Relaxed surfaces of Y2Mn2O7 (Fd-3m)

Miller indices refer to the conventional cell with roughly a = 9.9 Å. A slab's termination, or an adsorbate's site, needn't be the most stable one. Unless it was free, the lattice is the bulk crystal's, which may come from another functional.

A (331) slab (20 Mn, 70 O and 20 Y atoms, net moment 60 μB), relaxed in r2SCAN with the first 44 atoms held:
110
Lattice="6.9992 0 0 3.4996 15.2545 0 0 0 26.518" pbc="T T F"
O 5.249 5.564 11.272
Mn 3.5 4.817 11.448
Mn 6.999 4.817 11.448
Mn 5.249 12.444 11.448
Y 8.749 12.444 11.448
O 1.75 4.071 11.624
O 3.832 11.316 12.055
O 6.667 11.316 12.055
O 5.249 1.662 12.192
O 1.75 1.204 12.3
O 3.167 6.347 12.544
O 7.332 6.347 12.544
Y 0 0 12.583
Y 3.5 0 12.583
Mn 1.75 7.627 12.583
Y 5.249 7.627 12.583
O 3.167 8.908 12.623
O 7.332 8.908 12.623
O 8.749 14.05 12.867
O 5.249 13.593 12.975
O 3.832 3.938 13.111
O 6.667 3.938 13.111
O 8.749 11.184 13.543
Y 1.75 2.81 13.719
Mn 5.249 2.81 13.719
Mn 3.5 10.437 13.719
Mn 6.999 10.437 13.719
O 5.249 9.691 13.895
O 3.832 1.682 14.326
O 6.667 1.682 14.326
O 1.75 7.282 14.463
O 5.249 6.824 14.57
O 3.832 11.967 14.815
O 6.667 11.967 14.815
Y 3.5 5.62 14.854
Y 6.999 5.62 14.854
Mn 5.249 13.247 14.854
Y 8.749 13.247 14.854
O 3.832 14.528 14.894
O 6.667 14.528 14.894
O 1.75 4.416 15.138
O 5.249 3.958 15.246
O 3.167 9.558 15.382
O 7.332 9.558 15.382
O 5.249 5.204 7.657
O 1.75 5.614 7.728
O 3.805 10.595 7.992
O 6.694 10.595 7.992
Y 8.749 11.9 8.008
O 3.846 13.06 8.104
O 6.653 13.06 8.104
O 1.75 2.786 8.215
Y 3.51 4.041 8.234
Y 6.988 4.041 8.234
Mn 5.249 11.664 8.21
O 5.249 2.446 8.456
O 3.166 7.83 8.6
O 7.332 7.83 8.6
Mn 1.75 6.827 9.013
Y 5.249 6.726 9.14
O 5.249 15.079 9.132
O 8.749 13.767 9.299
Mn 3.572 14.378 9.306
Mn 6.927 14.378 9.306
O 3.184 5.658 9.822
O 7.315 5.658 9.822
O 8.749 10.943 9.893
O 5.249 11.294 9.969
Y 3.456 9.546 10.098
Y 7.043 9.546 10.098
O 3.825 0.713 10.244
O 6.674 0.713 10.244
Y 1.75 1.931 10.169
Mn 5.249 2.041 10.23
O 3.812 3.265 10.388
O 6.687 3.265 10.388
O 5.249 8.435 10.55
O 8.749 8.013 10.708
O 3.8 13.556 10.884
O 6.699 13.556 10.884
O 1.75 1.561 15.846
Mn 3.489 0.765 16.011
Mn 7.01 0.765 16.011
Y 5.249 8.584 15.955
Mn 8.749 8.563 16.026
O 5.249 0.049 16.172
O 3.253 7.359 16.632
O 7.246 7.359 16.632
O 5.249 12.809 16.676
Mn 5.249 3.471 16.947
O 8.749 12.551 16.886
O 3.868 2.317 17.077
O 6.63 2.317 17.077
Y 1.75 3.423 17.126
O 3.768 4.731 17.219
O 6.731 4.731 17.219
Y 3.506 11.241 17.221
Y 6.993 11.241 17.221
O 8.749 9.719 17.486
O 5.249 10.025 17.502
O 3.87 15.139 17.605
O 6.629 15.139 17.605
Mn 3.511 6.321 18.08
Mn 6.988 6.321 18.08
Mn 5.249 13.869 18.097
Y 8.749 14.207 18.167
O 1.75 5.858 18.497
O 5.249 6.709 18.488
O 3.781 12.945 18.771
O 6.718 12.945 18.771
